Relaxed structures: Pb(001) on TaN(001) (rock salt structure)

The metal film is strained to fit the substrate, and the learned potential PET-MAD placed it. DFT then relaxed the substrate's upper half and the film's two nearest planes, with the rest of the film rigid.

The substrate's slab alone (44 N and 44 Ta atoms), relaxed in r2SCAN+rVV10:
88
Lattice="3.1021 9.3063 0 -9.3063 6.2042 0 0 0 28.7799" pbc="T T F"
N -1.56 1.561 5.5
N -4.662 4.663 5.5
N -1.56 4.663 5.5
N 1.542 4.663 5.5
N -7.764 7.765 5.5
N -4.662 7.765 5.5
N -1.56 7.765 5.5
N 1.542 7.765 5.5
N -4.662 10.867 5.5
N -1.56 10.867 5.5
N -4.662 13.969 5.5
Ta -0.009 0.009 5.83
Ta -3.111 3.111 5.83
Ta -0.009 3.111 5.83
Ta -6.213 6.213 5.83
Ta -3.111 6.213 5.83
Ta -0.009 6.213 5.83
Ta -6.213 9.315 5.83
Ta -3.111 9.315 5.83
Ta -0.009 9.315 5.83
Ta -6.213 12.417 5.83
Ta -3.111 12.417 5.83
N 0 0 7.877
Ta -1.551 1.551 7.877
N -3.102 3.102 7.877
N 0 3.102 7.877
Ta -4.653 4.653 7.877
Ta -1.551 4.653 7.877
Ta 1.551 4.653 7.877
N -6.204 6.204 7.877
N -3.102 6.204 7.877
N 0 6.204 7.877
Ta -7.755 7.755 7.877
Ta -4.653 7.755 7.877
Ta -1.551 7.755 7.877
Ta 1.551 7.755 7.877
N -6.204 9.306 7.877
N -3.102 9.306 7.877
N 0 9.306 7.877
Ta -4.653 10.857 7.877
Ta -1.551 10.857 7.877
N -6.204 12.408 7.877
N -3.102 12.408 7.877
Ta -4.653 13.96 7.877
N -4.536 4.702 10.05
N -1.492 7.645 10.035
N -7.59 7.799 10.045
N -4.857 13.926 10.039
N -1.702 1.447 10.05
N 1.458 4.463 10.057
N -1.504 4.641 10.07
N -4.727 7.671 10.056
N 1.586 7.855 10.07
N -4.515 10.944 10.061
N -1.637 10.916 10.076
Ta 0.029 0.145 10.156
Ta -0.053 2.914 10.171
Ta -3.087 3.088 10.247
Ta -6.246 6.066 10.179
Ta 0.123 6.181 10.207
Ta -3.081 6.261 10.23
Ta -3.089 9.219 10.175
Ta -0.127 9.279 10.221
Ta -6.115 9.402 10.196
Ta -6.299 12.303 10.153
Ta -3.1 12.595 10.166
Ta -7.706 7.732 12.132
Ta -4.713 10.798 12.147
Ta -4.617 14.005 12.124
Ta -1.594 1.611 12.164
Ta -4.594 4.612 12.168
Ta -1.597 4.658 12.165
Ta 1.555 4.696 12.153
Ta 1.497 7.704 12.154
Ta -4.691 7.812 12.15
Ta -1.529 7.771 12.157
Ta -1.479 10.877 12.175
N 0.015 3.109 12.406
N 3.067 9.301 12.382
N -6.173 12.446 12.45
N -3.113 12.387 12.39
N -6.147 6.186 12.477
N -3.122 6.246 12.485
N -0.04 6.173 12.521
N -6.26 9.316 12.531
N -3.083 9.345 12.469
N 0.027 9.302 12.513
N -3.091 3.117 12.63

The strained film alone (36 Pb atoms), relaxed in r2SCAN+rVV10:
36
Lattice="3.1021 9.3063 0 -9.3063 6.2042 0 0 0 28.7799" pbc="T T F"
Pb -2.557 8.605 15.425
Pb -5.757 9.542 15.408
Pb -5.051 12.762 15.398
Pb -1.337 1.39 15.498
Pb -0.331 4.535 15.513
Pb -3.667 5.492 15.486
Pb -7.323 6.695 15.532
Pb 0.919 7.526 15.472
Pb -1.746 11.763 15.49
Pb -7.185 11.616 17.689
Pb -6.078 4.544 17.796
Pb -4.866 7.554 17.834
Pb -0.429 9.664 17.822
Pb -3.807 10.678 17.849
Pb 0.795 2.463 17.878
Pb -2.543 3.471 17.855
Pb -1.469 6.592 17.851
Pb -6.293 14.784 17.872
Pb -1.298 1.394 20.583
Pb -0.264 4.496 20.583
Pb -3.711 5.53 20.583
Pb -7.158 6.564 20.583
Pb 0.77 7.598 20.583
Pb -2.677 8.632 20.583
Pb -6.124 9.666 20.583
Pb -1.643 11.734 20.583
Pb -5.09 12.768 20.583
Pb -2.505 3.462 23.06
Pb -5.951 4.496 23.06
Pb -1.471 6.564 23.06
Pb -4.917 7.598 23.06
Pb -8.364 8.632 23.06
Pb -0.437 9.666 23.06
Pb -3.883 10.7 23.06
Pb -7.33 11.734 23.06
Pb -6.296 14.836 23.06

The substrate's slab alone (44 N and 44 Ta atoms), relaxed in r2SCAN+rVV10:
88
Lattice="3.1021 9.3063 0 -9.3063 6.2042 0 0 0 28.7799" pbc="T T F"
N -1.56 1.561 5.5
N -4.662 4.663 5.5
N -1.56 4.663 5.5
N 1.542 4.663 5.5
N -7.764 7.765 5.5
N -4.662 7.765 5.5
N -1.56 7.765 5.5
N 1.542 7.765 5.5
N -4.662 10.867 5.5
N -1.56 10.867 5.5
N -4.662 13.969 5.5
Ta -0.009 0.009 5.83
Ta -3.111 3.111 5.83
Ta -0.009 3.111 5.83
Ta -6.213 6.213 5.83
Ta -3.111 6.213 5.83
Ta -0.009 6.213 5.83
Ta -6.213 9.315 5.83
Ta -3.111 9.315 5.83
Ta -0.009 9.315 5.83
Ta -6.213 12.417 5.83
Ta -3.111 12.417 5.83
N 0 0 7.877
Ta -1.551 1.551 7.877
N -3.102 3.102 7.877
N 0 3.102 7.877
Ta -4.653 4.653 7.877
Ta -1.551 4.653 7.877
Ta 1.551 4.653 7.877
N -6.204 6.204 7.877
N -3.102 6.204 7.877
N 0 6.204 7.877
Ta -7.755 7.755 7.877
Ta -4.653 7.755 7.877
Ta -1.551 7.755 7.877
Ta 1.551 7.755 7.877
N -6.204 9.306 7.877
N -3.102 9.306 7.877
N 0 9.306 7.877
Ta -4.653 10.857 7.877
Ta -1.551 10.857 7.877
N -6.204 12.408 7.877
N -3.102 12.408 7.877
Ta -4.653 13.96 7.877
N -1.542 1.561 10.059
N -4.644 4.662 10.059
N -1.542 4.663 10.059
N -7.746 7.765 10.059
N -4.644 7.764 10.059
N -1.542 7.764 10.059
N 1.56 7.764 10.059
N -7.746 10.867 10.059
N -4.644 10.867 10.059
N -1.542 10.867 10.059
N -4.644 13.969 10.059
Ta -3.095 3.111 10.22
Ta 0.007 3.111 10.22
Ta -9.299 6.212 10.22
Ta -6.197 6.212 10.22
Ta -3.095 6.212 10.22
Ta 0.007 6.212 10.219
Ta -6.197 9.315 10.22
Ta -3.095 9.315 10.22
Ta 0.007 9.315 10.22
Ta -6.197 12.417 10.22
Ta -3.095 12.417 10.219
Ta -1.555 1.548 12.169
Ta -4.657 4.651 12.169
Ta -1.555 4.65 12.169
Ta 1.547 4.65 12.169
Ta -7.759 7.753 12.169
Ta -4.657 7.753 12.169
Ta -1.555 7.753 12.169
Ta 1.547 7.753 12.169
Ta -4.657 10.854 12.169
Ta -1.555 10.854 12.169
Ta -4.657 13.957 12.169
N -3.104 3.1 12.527
N -0.002 3.1 12.527
N -6.206 6.202 12.527
N -3.104 6.203 12.528
N -0.002 6.202 12.527
N -6.206 9.304 12.528
N -3.104 9.305 12.528
N -0.002 9.304 12.528
N 3.1 9.305 12.528
N -6.206 12.407 12.527
N -3.104 12.407 12.527

The strained film alone (36 Pb atoms), relaxed in r2SCAN+rVV10:
36
Lattice="3.1021 9.3063 0 -9.3063 6.2042 0 0 0 28.7799" pbc="T T F"
Pb -1.344 1.104 14.654
Pb -0.31 4.206 14.654
Pb -3.757 5.24 14.654
Pb -7.204 6.274 14.654
Pb 0.724 7.308 14.654
Pb -2.723 8.342 14.654
Pb -6.17 9.377 14.654
Pb -1.689 11.445 14.654
Pb -5.136 12.479 14.654
Pb -2.549 3.178 16.976
Pb -5.996 4.212 16.976
Pb -1.515 6.28 16.976
Pb -4.962 7.314 16.976
Pb -8.408 8.348 16.976
Pb -0.481 9.382 16.976
Pb -3.928 10.416 16.976
Pb -7.374 11.451 16.976
Pb -6.34 14.553 16.976
Pb -1.342 1.109 19.701
Pb -0.308 4.211 19.701
Pb -3.754 5.245 19.701
Pb -7.201 6.279 19.701
Pb 0.726 7.313 19.701
Pb -2.72 8.347 19.701
Pb -6.167 9.381 19.701
Pb -1.686 11.449 19.701
Pb -5.133 12.484 19.701
Pb -2.548 3.177 22.178
Pb -5.995 4.211 22.178
Pb -1.514 6.279 22.178
Pb -4.961 7.313 22.178
Pb -8.408 8.347 22.178
Pb -0.48 9.381 22.178
Pb -3.927 10.415 22.178
Pb -7.374 11.449 22.178
Pb -6.34 14.552 22.178
